Relaxed structures from a DFT study of In at the Σ17 (410)[001] symmetric tilt grain boundary in fcc Cu

They can include metastable forms and reference structures, such as a clean host or a free molecule. Learned potentials proposed many of the starting structures, and made any amorphous part.

A periodic cell (Cu161In), relaxed in r2SCAN with the first 27 atoms held:
162
Lattice="5.3635 -7.3714 0 5.3635 7.3714 0 0 0 23.923" pbc="T T T"
Cu 3.576 -4.219 0
Cu 7.151 -4.219 0
Cu 1.788 -2.368 0
Cu 5.363 -2.368 0
Cu 8.939 -2.368 0
Cu 3.576 -0.563 0
Cu 7.151 -0.563 0
Cu 5.363 3.152 0
Cu 5.363 6.808 0
Cu 5.363 -5.794 1.153
Cu 3.576 1.577 1.153
Cu 7.151 1.577 1.153
Cu 1.788 -0.205 1.53
Cu 5.363 -0.205 1.53
Cu 8.939 -0.205 1.53
Cu 3.576 -2.046 1.851
Cu 7.151 -2.046 1.851
Cu 5.363 5.325 1.851
Cu 3.576 -2.046 22.072
Cu 7.151 -2.046 22.072
Cu 5.363 5.325 22.072
Cu 1.788 -0.205 22.393
Cu 5.363 -0.205 22.393
Cu 8.939 -0.205 22.393
Cu 5.363 -5.794 22.77
Cu 3.576 1.577 22.77
Cu 7.151 1.577 22.77
Cu 5.364 -3.663 2.185
Cu 3.577 3.709 2.185
Cu 7.15 3.709 2.185
Cu 1.789 2.006 2.724
Cu 5.364 2.002 2.724
Cu 8.938 2.006 2.724
Cu 5.365 -7.18 3.192
Cu 3.58 0.183 3.195
Cu 7.15 0.183 3.195
Cu 1.791 -1.556 3.6
Cu 5.366 -1.563 3.603
Cu 8.941 -1.557 3.6
Cu 3.575 -3.261 4.012
Cu 7.156 -3.261 4.012
Cu 5.366 4.111 4.009
Cu 5.366 -4.973 4.42
Cu 3.585 2.388 4.419
Cu 7.148 2.389 4.418
Cu 1.798 0.645 4.867
Cu 5.367 0.63 4.879
Cu 8.935 0.645 4.868
Cu 3.582 -1.115 5.338
Cu 7.155 -1.115 5.338
Cu 5.368 6.273 5.319
Cu 3.588 4.532 5.749
Cu 7.149 4.532 5.749
Cu 5.368 -2.845 5.761
Cu 3.56 -4.568 6.156
Cu 7.179 -4.569 6.156
Cu 5.368 2.796 6.158
Cu 5.369 -6.286 6.568
Cu 3.593 1.072 6.597
Cu 7.145 1.071 6.597
Cu 1.796 -0.642 7.028
Cu 8.944 -0.643 7.028
Cu 5.372 -0.684 7.057
Cu 3.546 -2.44 7.492
Cu 7.197 -2.44 7.492
Cu 5.371 4.968 7.453
Cu 5.371 -4.183 7.867
Cu 3.634 3.228 7.918
Cu 7.109 3.227 7.918
Cu 5.372 1.497 8.344
Cu 1.816 1.563 8.327
Cu 8.925 1.562 8.325
Cu 5.372 7.224 8.723
Cu 3.558 -0.21 8.773
Cu 7.188 -0.21 8.773
Cu 1.719 -1.97 9.143
Cu 9.03 -1.971 9.146
In 5.373 -2.14 9.464
Cu 3.382 -3.754 9.794
Cu 7.363 -3.754 9.796
Cu 5.375 3.666 9.782
Cu 5.372 -5.211 10.122
Cu 3.656 1.977 10.11
Cu 7.091 1.975 10.109
Cu 1.754 0.285 10.41
Cu 8.995 0.285 10.411
Cu 5.374 0.204 10.522
Cu 5.376 5.825 10.822
Cu 3.291 -1.595 10.895
Cu 7.456 -1.593 10.895
Cu 5.374 -6.758 11.973
Cu 3.543 0.55 11.991
Cu 7.205 0.551 11.991
Cu 5.374 2.328 11.996
Cu 1.814 2.391 11.99
Cu 8.929 2.391 11.99
Cu 3.653 4.184 12.121
Cu 7.093 4.185 12.13
Cu 5.371 -3.175 12.238
Cu 5.371 5.828 13.137
Cu 3.587 -1.569 13.173
Cu 7.159 -1.57 13.173
Cu 1.78 0.212 13.529
Cu 5.372 0.198 13.497
Cu 8.965 0.212 13.53
Cu 3.588 2.032 13.847
Cu 7.156 2.032 13.847
Cu 5.372 -5.324 13.854
Cu 3.573 -3.713 14.198
Cu 7.17 -3.714 14.197
Cu 5.37 3.666 14.174
Cu 1.784 -2.002 14.729
Cu 5.372 -2.008 14.739
Cu 8.958 -2.003 14.729
Cu 3.585 -0.186 15.199
Cu 7.157 -0.186 15.198
Cu 5.371 7.183 15.208
Cu 5.37 1.547 15.597
Cu 1.797 1.551 15.608
Cu 8.944 1.551 15.609
Cu 5.37 -4.122 16.018
Cu 3.587 3.248 16.009
Cu 7.153 3.249 16.01
Cu 3.576 -2.402 16.424
Cu 7.164 -2.403 16.425
Cu 5.37 4.967 16.427
Cu 5.369 -0.651 16.882
Cu 1.795 -0.65 16.883
Cu 8.943 -0.65 16.883
Cu 5.368 -6.271 17.341
Cu 3.583 1.098 17.339
Cu 7.154 1.098 17.339
Cu 3.578 -4.545 17.759
Cu 7.158 -4.545 17.759
Cu 5.368 2.824 17.758
Cu 5.367 -2.824 18.162
Cu 3.581 4.545 18.165
Cu 7.154 4.546 18.164
Cu 3.579 -1.097 18.588
Cu 7.155 -1.097 18.588
Cu 5.367 6.276 18.587
Cu 1.792 0.653 19.044
Cu 5.367 0.651 19.045
Cu 8.941 0.653 19.044
Cu 5.365 -4.965 19.502
Cu 3.578 2.405 19.502
Cu 7.153 2.405 19.502
Cu 3.577 -3.25 19.91
Cu 7.153 -3.25 19.91
Cu 5.365 4.121 19.911
Cu 5.365 -1.551 20.318
Cu 8.941 -1.55 20.318
Cu 1.789 -1.55 20.318
Cu 5.364 -7.178 20.726
Cu 3.577 0.193 20.727
Cu 7.153 0.193 20.727
Cu 1.789 2.01 21.197
Cu 5.364 2.009 21.196
Cu 8.939 2.009 21.197
Cu 5.364 -3.66 21.736
Cu 3.576 3.712 21.735
Cu 7.152 3.712 21.735

A periodic cell (Cu161In), relaxed in r2SCAN with the first 27 atoms held:
162
Lattice="5.3635 -7.3714 0 5.3635 7.3714 0 0 0 23.923" pbc="T T T"
Cu 3.576 -4.219 0
Cu 7.151 -4.219 0
Cu 1.788 -2.368 0
Cu 5.363 -2.368 0
Cu 8.939 -2.368 0
Cu 3.576 -0.563 0
Cu 7.151 -0.563 0
Cu 5.363 3.152 0
Cu 5.363 6.808 0
Cu 5.363 -5.794 1.153
Cu 3.576 1.577 1.153
Cu 7.151 1.577 1.153
Cu 1.788 -0.205 1.53
Cu 5.363 -0.205 1.53
Cu 8.939 -0.205 1.53
Cu 3.576 -2.046 1.851
Cu 7.151 -2.046 1.851
Cu 5.363 5.325 1.851
Cu 3.576 -2.046 22.072
Cu 7.151 -2.046 22.072
Cu 5.363 5.325 22.072
Cu 1.788 -0.205 22.393
Cu 5.363 -0.205 22.393
Cu 8.939 -0.205 22.393
Cu 5.363 -5.794 22.77
Cu 3.576 1.577 22.77
Cu 7.151 1.577 22.77
Cu 5.363 -3.663 2.185
Cu 3.577 3.709 2.181
Cu 7.151 3.71 2.181
Cu 1.789 2.004 2.724
Cu 5.364 2.005 2.722
Cu 8.939 2.004 2.724
Cu 5.365 -7.183 3.196
Cu 3.575 0.187 3.193
Cu 7.154 0.188 3.193
Cu 1.787 -1.555 3.599
Cu 5.366 -1.555 3.597
Cu 8.945 -1.556 3.599
Cu 3.573 -3.257 4.004
Cu 7.159 -3.257 4.003
Cu 5.366 4.116 4.008
Cu 5.367 -4.976 4.415
Cu 3.582 2.397 4.413
Cu 7.15 2.398 4.413
Cu 1.792 0.643 4.876
Cu 5.366 0.64 4.868
Cu 8.942 0.642 4.876
Cu 3.576 -1.11 5.327
Cu 7.161 -1.11 5.327
Cu 5.368 6.268 5.337
Cu 5.37 -2.837 5.732
Cu 3.587 4.54 5.752
Cu 7.151 4.54 5.752
Cu 3.572 -4.557 6.142
Cu 7.167 -4.556 6.143
Cu 5.369 2.813 6.155
Cu 5.369 -6.283 6.582
Cu 3.592 1.082 6.574
Cu 7.147 1.081 6.574
Cu 1.801 -0.66 7.045
Cu 5.372 -0.683 7.021
Cu 8.941 -0.66 7.046
Cu 3.584 -2.426 7.481
Cu 7.161 -2.426 7.484
Cu 5.371 4.961 7.496
Cu 5.372 -4.118 7.861
Cu 3.598 3.234 7.898
Cu 7.146 3.234 7.896
Cu 5.372 1.52 8.318
Cu 1.814 1.551 8.287
Cu 8.928 1.551 8.287
Cu 3.628 -0.232 8.708
Cu 7.119 -0.231 8.709
Cu 5.373 7.168 8.727
Cu 1.804 -2.025 9.179
Cu 5.374 -2.048 9.212
Cu 8.947 -2.026 9.185
Cu 3.549 -3.718 9.714
Cu 7.199 -3.717 9.718
Cu 5.373 3.624 9.715
Cu 5.373 -5.262 9.985
Cu 3.604 2.018 10.078
Cu 7.143 2.019 10.078
Cu 1.872 0.188 10.305
Cu 8.88 0.19 10.306
Cu 5.375 0.176 10.44
Cu 3.584 -1.605 10.803
Cu 7.165 -1.601 10.802
Cu 5.382 5.713 10.775
In 5.375 -6.778 11.956
Cu 5.376 -3.141 11.976
Cu 3.558 0.551 11.957
Cu 7.192 0.553 11.956
Cu 5.371 2.353 11.958
Cu 1.88 2.468 11.96
Cu 8.868 2.468 11.958
Cu 3.628 4.235 11.951
Cu 7.116 4.233 11.983
Cu 3.581 -1.6 13.119
Cu 7.171 -1.601 13.118
Cu 5.368 5.716 13.146
Cu 5.374 0.178 13.476
Cu 1.867 0.195 13.612
Cu 8.878 0.198 13.613
Cu 3.604 2.017 13.839
Cu 7.139 2.02 13.837
Cu 5.371 -5.262 13.93
Cu 3.546 -3.717 14.203
Cu 7.197 -3.718 14.204
Cu 5.369 3.625 14.204
Cu 1.798 -2.023 14.738
Cu 5.373 -2.046 14.705
Cu 8.943 -2.022 14.742
Cu 3.625 -0.23 15.209
Cu 7.117 -0.229 15.21
Cu 5.371 7.172 15.194
Cu 5.371 1.521 15.602
Cu 1.812 1.552 15.634
Cu 8.928 1.553 15.635
Cu 3.596 3.233 16.021
Cu 7.144 3.234 16.021
Cu 5.37 -4.119 16.055
Cu 3.582 -2.424 16.436
Cu 7.158 -2.424 16.437
Cu 5.37 4.963 16.425
Cu 1.799 -0.657 16.876
Cu 5.369 -0.681 16.899
Cu 8.939 -0.656 16.878
Cu 5.368 -6.281 17.339
Cu 3.591 1.081 17.346
Cu 7.145 1.082 17.346
Cu 3.571 -4.554 17.778
Cu 7.166 -4.554 17.778
Cu 5.369 2.814 17.766
Cu 5.367 -2.836 18.187
Cu 3.585 4.541 18.168
Cu 7.15 4.541 18.168
Cu 3.575 -1.108 18.593
Cu 7.159 -1.108 18.594
Cu 5.367 6.271 18.585
Cu 1.792 0.643 19.044
Cu 8.941 0.644 19.045
Cu 5.367 0.641 19.052
Cu 5.365 -4.974 19.506
Cu 3.582 2.398 19.507
Cu 7.15 2.398 19.508
Cu 3.573 -3.254 19.919
Cu 7.158 -3.255 19.918
Cu 5.365 4.118 19.914
Cu 1.786 -1.554 20.321
Cu 5.365 -1.555 20.323
Cu 8.943 -1.554 20.321
Cu 5.364 -7.182 20.727
Cu 3.575 0.188 20.729
Cu 7.154 0.188 20.73
Cu 1.789 2.005 21.198
Cu 5.364 2.006 21.201
Cu 8.94 2.006 21.199
Cu 5.364 -3.661 21.736
Cu 3.577 3.71 21.739
Cu 7.151 3.711 21.74

A slab (Cu161In), relaxed in r2SCAN with the first 27 atoms held:
162
Lattice="5.3635 -7.3714 0 5.3635 7.3714 0 0 0 35.94" pbc="T T F"
Cu 3.577 -2.036 16.774
Cu 7.152 -2.036 16.774
Cu 5.364 5.335 16.774
Cu 1.789 -0.191 17.088
Cu 5.364 -0.191 17.088
Cu 8.94 -0.191 17.088
Cu 5.364 -5.777 17.466
Cu 3.577 1.594 17.466
Cu 7.152 1.594 17.466
Cu 3.577 -4.198 18.611
Cu 7.152 -4.198 18.611
Cu 1.789 -2.352 18.621
Cu 5.364 -2.352 18.621
Cu 8.94 -2.352 18.621
Cu 3.577 -0.542 18.62
Cu 7.152 -0.542 18.62
Cu 5.364 3.173 18.611
Cu 5.364 6.829 18.62
Cu 5.364 -5.769 19.77
Cu 3.577 1.602 19.77
Cu 7.152 1.602 19.77
Cu 1.789 -0.186 20.148
Cu 5.364 -0.186 20.148
Cu 8.94 -0.186 20.148
Cu 3.577 -2.028 20.471
Cu 7.152 -2.028 20.471
Cu 5.364 5.343 20.471
Cu 5.374 -6.65 6.475
Cu 3.587 0.721 6.476
Cu 7.163 0.721 6.474
Cu 1.799 2.409 6.863
Cu 5.375 2.409 6.863
Cu 8.95 2.409 6.862
Cu 5.374 -3.242 7.257
Cu 3.586 4.129 7.257
Cu 7.162 4.129 7.257
Cu 3.587 -1.517 7.619
Cu 7.163 -1.517 7.619
Cu 5.374 5.854 7.619
Cu 1.798 0.189 8.034
Cu 5.375 0.189 8.034
Cu 8.949 0.189 8.034
Cu 5.374 -5.394 8.532
Cu 3.586 1.977 8.533
Cu 7.162 1.977 8.532
Cu 3.587 -3.641 8.948
Cu 7.162 -3.641 8.949
Cu 5.375 3.731 8.949
Cu 1.8 -1.916 9.367
Cu 5.376 -1.916 9.368
Cu 8.951 -1.916 9.368
Cu 3.587 -0.196 9.807
Cu 7.162 -0.196 9.808
Cu 5.374 7.176 9.807
Cu 1.798 1.534 10.247
Cu 5.375 1.534 10.246
Cu 8.949 1.534 10.247
Cu 5.374 -4.101 10.681
Cu 3.587 3.27 10.681
Cu 7.163 3.27 10.68
Cu 3.586 -2.369 11.111
Cu 7.162 -2.37 11.112
Cu 5.375 5.002 11.111
Cu 1.797 -0.636 11.543
Cu 5.372 -0.636 11.545
Cu 8.948 -0.636 11.546
Cu 5.371 -6.271 11.991
Cu 3.583 1.101 11.991
Cu 7.159 1.101 11.991
Cu 3.583 -4.54 12.423
Cu 7.158 -4.54 12.422
Cu 5.371 2.832 12.422
Cu 5.369 -2.812 12.843
Cu 3.582 4.559 12.843
Cu 7.158 4.559 12.843
Cu 3.58 -1.081 13.274
Cu 7.156 -1.081 13.273
Cu 5.37 6.29 13.275
Cu 1.792 0.662 13.716
Cu 5.367 0.662 13.716
Cu 8.943 0.663 13.717
Cu 5.368 -4.959 14.172
Cu 3.58 2.412 14.172
Cu 7.155 2.412 14.173
Cu 3.579 -3.24 14.592
Cu 7.154 -3.24 14.59
Cu 5.366 4.131 14.591
Cu 1.791 -1.538 15.01
Cu 5.367 -1.538 15.007
Cu 8.942 -1.538 15.007
Cu 5.366 -7.164 15.416
Cu 3.578 0.207 15.417
Cu 7.154 0.207 15.415
Cu 1.79 2.018 15.877
Cu 5.365 2.017 15.877
Cu 8.941 2.018 15.878
Cu 5.365 -3.649 16.42
Cu 3.577 3.723 16.42
Cu 7.153 3.723 16.418
Cu 5.365 -3.642 20.82
Cu 3.577 3.729 20.82
Cu 7.152 3.731 20.819
Cu 1.79 2.024 21.355
Cu 5.365 2.023 21.358
Cu 8.941 2.023 21.358
Cu 5.364 -7.158 21.82
Cu 3.578 0.213 21.82
Cu 7.153 0.212 21.822
Cu 1.789 -1.531 22.238
Cu 5.366 -1.532 22.234
Cu 8.94 -1.532 22.233
Cu 3.58 -3.234 22.649
Cu 7.153 -3.234 22.646
Cu 5.362 4.137 22.65
Cu 5.365 -4.951 23.061
Cu 3.577 2.42 23.061
Cu 7.153 2.423 23.054
Cu 1.791 0.673 23.514
Cu 5.367 0.669 23.519
Cu 8.941 0.669 23.52
Cu 3.582 -1.073 23.968
Cu 7.155 -1.076 23.973
Cu 5.365 6.298 23.969
Cu 5.371 -2.804 24.403
Cu 3.578 4.568 24.404
Cu 7.157 4.562 24.397
Cu 3.582 -4.53 24.817
Cu 7.157 -4.523 24.815
Cu 5.369 2.843 24.815
Cu 5.368 -6.256 25.239
Cu 3.583 1.115 25.239
Cu 7.157 1.123 25.232
Cu 1.795 -0.631 25.688
Cu 5.373 -0.627 25.702
Cu 8.944 -0.628 25.703
Cu 3.578 -2.365 26.137
Cu 5.376 5.006 26.137
Cu 7.159 -2.358 26.159
Cu 5.368 -4.083 26.567
Cu 3.585 3.288 26.568
Cu 7.159 3.288 26.571
Cu 1.794 1.563 26.968
Cu 5.371 1.569 26.983
Cu 8.947 1.569 26.983
Cu 3.579 -0.179 27.396
Cu 7.159 -0.176 27.404
Cu 5.374 7.192 27.396
Cu 1.795 -1.974 27.906
Cu 5.365 -1.968 27.899
Cu 8.952 -1.97 27.902
Cu 3.581 -3.683 28.322
Cu 7.158 -3.701 28.31
Cu 5.373 3.687 28.322
Cu 5.382 -5.393 28.676
Cu 3.568 1.98 28.676
Cu 7.159 1.965 28.68
Cu 1.795 0.256 29.069
Cu 5.338 0.288 29.079
Cu 8.98 0.286 29.08
Cu 3.584 -1.431 29.461
Cu 5.37 5.939 29.462
In 7.157 -1.519 29.889

A slab (Cu162In), relaxed in r2SCAN with the first 27 atoms held:
163
Lattice="5.3635 -7.3714 0 5.3635 7.3714 0 0 0 35.94" pbc="T T F"
Cu 3.577 -2.036 16.774
Cu 7.152 -2.036 16.774
Cu 5.364 5.335 16.774
Cu 1.789 -0.191 17.088
Cu 5.364 -0.191 17.088
Cu 8.94 -0.191 17.088
Cu 5.364 -5.777 17.466
Cu 3.577 1.594 17.466
Cu 7.152 1.594 17.466
Cu 3.577 -4.198 18.611
Cu 7.152 -4.198 18.611
Cu 1.789 -2.352 18.621
Cu 5.364 -2.352 18.621
Cu 8.94 -2.352 18.621
Cu 3.577 -0.542 18.62
Cu 7.152 -0.542 18.62
Cu 5.364 3.173 18.611
Cu 5.364 6.829 18.62
Cu 5.364 -5.769 19.77
Cu 3.577 1.602 19.77
Cu 7.152 1.602 19.77
Cu 1.789 -0.186 20.148
Cu 5.364 -0.186 20.148
Cu 8.94 -0.186 20.148
Cu 3.577 -2.028 20.471
Cu 7.152 -2.028 20.471
Cu 5.364 5.343 20.471
In 5.368 -1.088 5.663
Cu 3.548 0.723 6.449
Cu 7.199 0.72 6.448
Cu 5.373 -6.639 6.471
Cu 5.375 2.394 6.842
Cu 1.795 2.422 6.854
Cu 8.952 2.422 6.852
Cu 5.373 -3.248 7.212
Cu 3.604 4.11 7.247
Cu 7.143 4.112 7.246
Cu 3.531 -1.528 7.6
Cu 7.217 -1.529 7.597
Cu 5.373 5.856 7.621
Cu 1.781 0.203 8.044
Cu 8.965 0.202 8.044
Cu 5.376 0.236 8.093
Cu 5.373 -5.383 8.532
Cu 3.577 1.976 8.531
Cu 7.173 1.978 8.53
Cu 3.587 -3.64 8.946
Cu 7.16 -3.641 8.945
Cu 5.375 3.718 8.944
Cu 1.789 -1.923 9.371
Cu 5.374 -1.918 9.36
Cu 8.959 -1.924 9.369
Cu 3.58 -0.202 9.797
Cu 7.168 -0.203 9.798
Cu 5.373 7.174 9.815
Cu 1.795 1.534 10.249
Cu 5.374 1.541 10.261
Cu 8.951 1.533 10.25
Cu 5.373 -4.098 10.675
Cu 3.584 3.27 10.682
Cu 7.162 3.268 10.682
Cu 3.583 -2.369 11.107
Cu 7.161 -2.369 11.109
Cu 5.373 4.995 11.118
Cu 1.796 -0.637 11.545
Cu 5.371 -0.637 11.545
Cu 8.948 -0.638 11.544
Cu 5.37 -6.267 11.993
Cu 3.581 1.098 11.986
Cu 7.158 1.097 11.985
Cu 3.582 -4.539 12.422
Cu 7.157 -4.539 12.422
Cu 5.37 2.833 12.429
Cu 5.369 -2.812 12.84
Cu 3.578 4.557 12.845
Cu 7.16 4.559 12.846
Cu 3.58 -1.081 13.275
Cu 7.158 -1.081 13.275
Cu 5.368 6.292 13.27
Cu 1.792 0.663 13.716
Cu 5.368 0.662 13.718
Cu 8.943 0.663 13.717
Cu 5.368 -4.96 14.173
Cu 3.58 2.41 14.168
Cu 7.156 2.41 14.169
Cu 3.582 -3.241 14.592
Cu 7.152 -3.24 14.592
Cu 5.366 4.134 14.593
Cu 1.791 -1.538 15.008
Cu 5.367 -1.538 15.005
Cu 8.942 -1.538 15.009
Cu 5.366 -7.165 15.415
Cu 3.578 0.206 15.418
Cu 7.153 0.206 15.418
Cu 1.791 2.018 15.879
Cu 5.366 2.019 15.88
Cu 8.941 2.018 15.878
Cu 5.365 -3.649 16.423
Cu 3.577 3.722 16.416
Cu 7.153 3.722 16.416
Cu 5.364 -3.642 20.82
Cu 3.577 3.73 20.82
Cu 7.151 3.73 20.82
Cu 1.79 2.025 21.354
Cu 5.365 2.025 21.355
Cu 8.94 2.025 21.354
Cu 5.365 -7.158 21.819
Cu 3.577 0.213 21.818
Cu 7.152 0.213 21.818
Cu 1.789 -1.532 22.236
Cu 5.365 -1.533 22.235
Cu 8.94 -1.532 22.236
Cu 3.577 -3.234 22.647
Cu 7.153 -3.234 22.647
Cu 5.365 4.138 22.649
Cu 5.365 -4.95 23.061
Cu 3.578 2.421 23.063
Cu 7.153 2.421 23.063
Cu 1.792 0.674 23.513
Cu 5.367 0.673 23.514
Cu 8.942 0.674 23.513
Cu 3.58 -1.072 23.966
Cu 7.155 -1.072 23.966
Cu 5.368 6.299 23.967
Cu 5.369 -2.805 24.403
Cu 3.581 4.567 24.403
Cu 7.157 4.567 24.403
Cu 3.582 -4.525 24.814
Cu 7.158 -4.525 24.815
Cu 5.37 2.846 24.815
Cu 5.37 -6.253 25.24
Cu 3.583 1.118 25.242
Cu 7.158 1.119 25.241
Cu 1.795 -0.624 25.69
Cu 5.37 -0.624 25.69
Cu 8.946 -0.624 25.69
Cu 3.584 -2.361 26.14
Cu 7.158 -2.361 26.14
Cu 5.371 5.011 26.139
Cu 5.371 -4.08 26.572
Cu 3.583 3.292 26.572
Cu 7.159 3.292 26.572
Cu 1.794 1.574 26.98
Cu 5.37 1.574 26.98
Cu 8.946 1.575 26.979
Cu 3.583 -0.177 27.396
Cu 7.158 -0.177 27.396
Cu 5.37 7.194 27.395
Cu 1.795 -1.97 27.901
Cu 5.37 -1.97 27.902
Cu 8.945 -1.971 27.901
Cu 3.583 -3.679 28.322
Cu 7.158 -3.679 28.322
Cu 5.371 3.692 28.321
Cu 5.37 -5.403 28.678
Cu 3.582 1.969 28.678
Cu 7.158 1.968 28.678
Cu 1.796 0.255 29.066
Cu 5.371 0.255 29.067
Cu 8.946 0.255 29.066
Cu 3.583 -1.432 29.456
Cu 7.157 -1.431 29.455
Cu 5.371 5.94 29.453

A slab (Cu161In), relaxed in r2SCAN with the first 27 atoms held:
162
Lattice="5.3635 -7.3714 0 5.3635 7.3714 0 0 0 35.94" pbc="T T F"
Cu 3.577 -2.036 16.774
Cu 7.152 -2.036 16.774
Cu 5.364 5.335 16.774
Cu 1.789 -0.191 17.088
Cu 5.364 -0.191 17.088
Cu 8.94 -0.191 17.088
Cu 5.364 -5.777 17.466
Cu 3.577 1.594 17.466
Cu 7.152 1.594 17.466
Cu 3.577 -4.198 18.611
Cu 7.152 -4.198 18.611
Cu 1.789 -2.352 18.621
Cu 5.364 -2.352 18.621
Cu 8.94 -2.352 18.621
Cu 3.577 -0.542 18.62
Cu 7.152 -0.542 18.62
Cu 5.364 3.173 18.611
Cu 5.364 6.829 18.62
Cu 5.364 -5.769 19.77
Cu 3.577 1.602 19.77
Cu 7.152 1.602 19.77
Cu 1.789 -0.186 20.148
Cu 5.364 -0.186 20.148
Cu 8.94 -0.186 20.148
Cu 3.577 -2.028 20.471
Cu 7.152 -2.028 20.471
Cu 5.364 5.343 20.471
Cu 5.374 -6.626 6.463
Cu 3.609 0.698 6.466
Cu 7.143 0.698 6.465
In 5.376 -3.112 6.732
Cu 1.858 2.372 6.831
Cu 8.892 2.374 6.83
Cu 5.376 2.4 6.859
Cu 3.599 4.128 7.252
Cu 7.148 4.131 7.251
Cu 3.524 -1.481 7.634
Cu 7.229 -1.481 7.634
Cu 5.373 5.869 7.621
Cu 1.785 0.206 8.042
Cu 5.377 0.172 8.044
Cu 8.964 0.209 8.044
Cu 5.375 -5.385 8.525
Cu 3.597 1.965 8.532
Cu 7.154 1.966 8.532
Cu 3.58 -3.645 8.94
Cu 7.168 -3.644 8.939
Cu 5.375 3.728 8.947
Cu 1.787 -1.916 9.378
Cu 5.375 -1.926 9.372
Cu 8.963 -1.916 9.377
Cu 3.584 -0.202 9.817
Cu 7.165 -0.202 9.818
Cu 5.374 7.179 9.818
Cu 1.799 1.538 10.241
Cu 5.374 1.525 10.249
Cu 8.948 1.537 10.242
Cu 5.373 -4.097 10.657
Cu 3.593 3.267 10.68
Cu 7.155 3.266 10.68
Cu 3.58 -2.372 11.109
Cu 7.164 -2.372 11.108
Cu 5.374 5 11.12
Cu 1.793 -0.631 11.551
Cu 5.371 -0.638 11.555
Cu 8.951 -0.632 11.55
Cu 5.371 -6.262 11.991
Cu 3.581 1.1 11.991
Cu 7.159 1.1 11.991
Cu 3.584 -4.539 12.417
Cu 7.156 -4.54 12.416
Cu 5.37 2.827 12.426
Cu 5.369 -2.817 12.835
Cu 3.581 4.558 12.842
Cu 7.157 4.559 12.843
Cu 3.579 -1.081 13.274
Cu 7.159 -1.082 13.274
Cu 5.368 6.295 13.277
Cu 1.79 0.666 13.72
Cu 5.368 0.664 13.72
Cu 8.944 0.666 13.721
Cu 5.368 -4.958 14.176
Cu 3.577 2.413 14.17
Cu 7.158 2.414 14.17
Cu 3.581 -3.239 14.589
Cu 7.153 -3.24 14.589
Cu 5.366 4.133 14.589
Cu 1.792 -1.538 15.008
Cu 5.367 -1.538 15.003
Cu 8.942 -1.538 15.008
Cu 5.366 -7.164 15.419
Cu 3.578 0.208 15.416
Cu 7.153 0.208 15.416
Cu 1.79 2.02 15.881
Cu 5.365 2.02 15.878
Cu 8.941 2.02 15.882
Cu 5.365 -3.648 16.422
Cu 3.577 3.722 16.419
Cu 7.153 3.723 16.42
Cu 5.365 -3.642 20.822
Cu 3.577 3.729 20.822
Cu 7.152 3.729 20.821
Cu 1.79 2.025 21.355
Cu 5.365 2.025 21.355
Cu 8.94 2.025 21.355
Cu 5.365 -7.158 21.819
Cu 3.577 0.213 21.818
Cu 7.152 0.213 21.818
Cu 1.789 -1.532 22.235
Cu 5.365 -1.532 22.235
Cu 8.94 -1.532 22.236
Cu 3.576 -3.234 22.648
Cu 7.153 -3.234 22.648
Cu 5.365 4.138 22.649
Cu 5.365 -4.951 23.063
Cu 3.578 2.42 23.064
Cu 7.153 2.42 23.063
Cu 1.791 0.673 23.514
Cu 5.367 0.673 23.514
Cu 8.942 0.673 23.514
Cu 3.58 -1.072 23.967
Cu 7.155 -1.072 23.966
Cu 5.368 6.299 23.966
Cu 5.369 -2.805 24.402
Cu 3.581 4.567 24.403
Cu 7.157 4.567 24.403
Cu 3.582 -4.526 24.815
Cu 7.158 -4.526 24.815
Cu 5.37 2.846 24.816
Cu 5.37 -6.253 25.242
Cu 3.582 1.118 25.242
Cu 7.158 1.118 25.242
Cu 1.795 -0.625 25.691
Cu 5.37 -0.625 25.691
Cu 8.946 -0.625 25.691
Cu 3.583 -2.361 26.14
Cu 7.158 -2.361 26.14
Cu 5.371 5.01 26.139
Cu 5.371 -4.079 26.572
Cu 3.583 3.292 26.572
Cu 7.158 3.292 26.572
Cu 1.794 1.574 26.98
Cu 5.37 1.574 26.981
Cu 8.945 1.574 26.98
Cu 3.582 -0.178 27.397
Cu 7.158 -0.178 27.397
Cu 5.37 7.194 27.397
Cu 1.794 -1.971 27.903
Cu 5.37 -1.97 27.903
Cu 8.945 -1.971 27.903
Cu 3.582 -3.679 28.322
Cu 7.158 -3.679 28.322
Cu 5.37 3.692 28.323
Cu 5.37 -5.403 28.678
Cu 3.582 1.969 28.679
Cu 7.157 1.968 28.679
Cu 1.794 0.255 29.067
Cu 5.37 0.254 29.068
Cu 8.946 0.254 29.067
Cu 3.582 -1.432 29.456
Cu 7.158 -1.432 29.456
Cu 5.37 5.939 29.456
